Relaxed point defects in Sc4TaN4 (P3m1)

Each is one defect in a periodic cell, named by the atoms that it adds and removes. Nearby atoms may have rearranged, and its site needn't be the most stable one. Unless it was free, the lattice is the bulk crystal's, which may come from another functional.

O in place of one N atom (N35OSc36Ta9, net moment 8.3 μB), relaxed in r2SCAN:
81
Lattice="-9.436 0 0 4.718 -8.1718 0 14.154 -8.1718 12.92" pbc="T T T"
Sc -1.567 -8.167 0.125
Sc 1.573 -8.167 0.125
Sc 4.721 -8.17 0.13
Sc -3.139 -5.445 0.125
Sc 0.003 -5.446 0.13
Sc 3.145 -5.445 0.125
Sc -4.715 -2.722 0.13
Sc -1.568 -2.726 0.125
Sc 1.575 -2.726 0.125
N 0.003 -7.263 1.34
N -1.57 -4.538 1.34
N 1.577 -4.538 1.34
N -3.151 -7.267 1.355
N 3.157 -7.267 1.355
N -4.715 -4.545 1.351
N -6.294 -1.811 1.351
N -3.136 -1.81 1.351
N 0.003 -1.805 1.355
Sc 0.003 -9.079 2.706
Sc 3.122 -9.093 2.682
Sc 6.32 -9.093 2.682
Sc -1.57 -6.354 2.705
Sc 1.576 -6.354 2.705
Sc 4.721 -6.324 2.682
Sc -3.143 -3.63 2.706
Sc 0.003 -3.63 2.706
Sc 3.149 -3.63 2.706
N -1.585 -8.169 3.978
N 1.591 -8.169 3.978
O 4.721 -8.17 3.979
N -3.149 -5.46 3.978
N 3.156 -5.46 3.978
N 0.003 -5.446 3.977
N -4.715 -2.722 3.976
N -1.561 -2.71 3.978
N 1.568 -2.709 3.978
Sc 1.575 -9.986 5.293
Sc 4.721 -10.017 5.318
Sc 7.867 -9.987 5.293
Sc 0.003 -7.263 5.292
Sc 3.122 -7.247 5.318
Sc 6.32 -7.247 5.317
Sc -1.57 -4.538 5.292
Sc 1.577 -4.538 5.292
Sc 4.721 -4.537 5.293
N 4.721 -11.795 6.587
N 7.865 -11.803 6.594
N 11.013 -11.803 6.594
N 3.156 -9.074 6.582
N 6.286 -9.074 6.581
N 9.439 -9.077 6.594
N 1.582 -6.357 6.587
N 4.721 -6.363 6.582
N 7.862 -6.357 6.587
Sc 3.145 -10.895 7.888
Sc 6.297 -10.895 7.888
Sc 9.439 -10.894 7.882
Sc 1.573 -8.173 7.888
Sc 4.721 -8.17 7.884
Sc 7.869 -8.173 7.888
Sc 0.003 -5.446 7.886
Sc 3.149 -5.443 7.888
Sc 6.293 -5.443 7.888
N 6.294 -12.71 9.212
N 9.439 -12.711 9.213
N 12.584 -12.71 9.211
N 4.721 -9.986 9.214
N 7.866 -9.986 9.213
N 11.012 -9.986 9.212
N 3.148 -7.262 9.214
N 6.294 -7.262 9.214
N 9.439 -7.262 9.211
Ta 9.439 -14.528 10.454
Ta 12.584 -14.526 10.453
Ta 15.729 -14.526 10.453
Ta 7.867 -11.802 10.455
Ta 11.011 -11.802 10.454
Ta 14.157 -11.802 10.453
Ta 6.292 -9.077 10.454
Ta 9.439 -9.078 10.454
Ta 12.585 -9.078 10.454
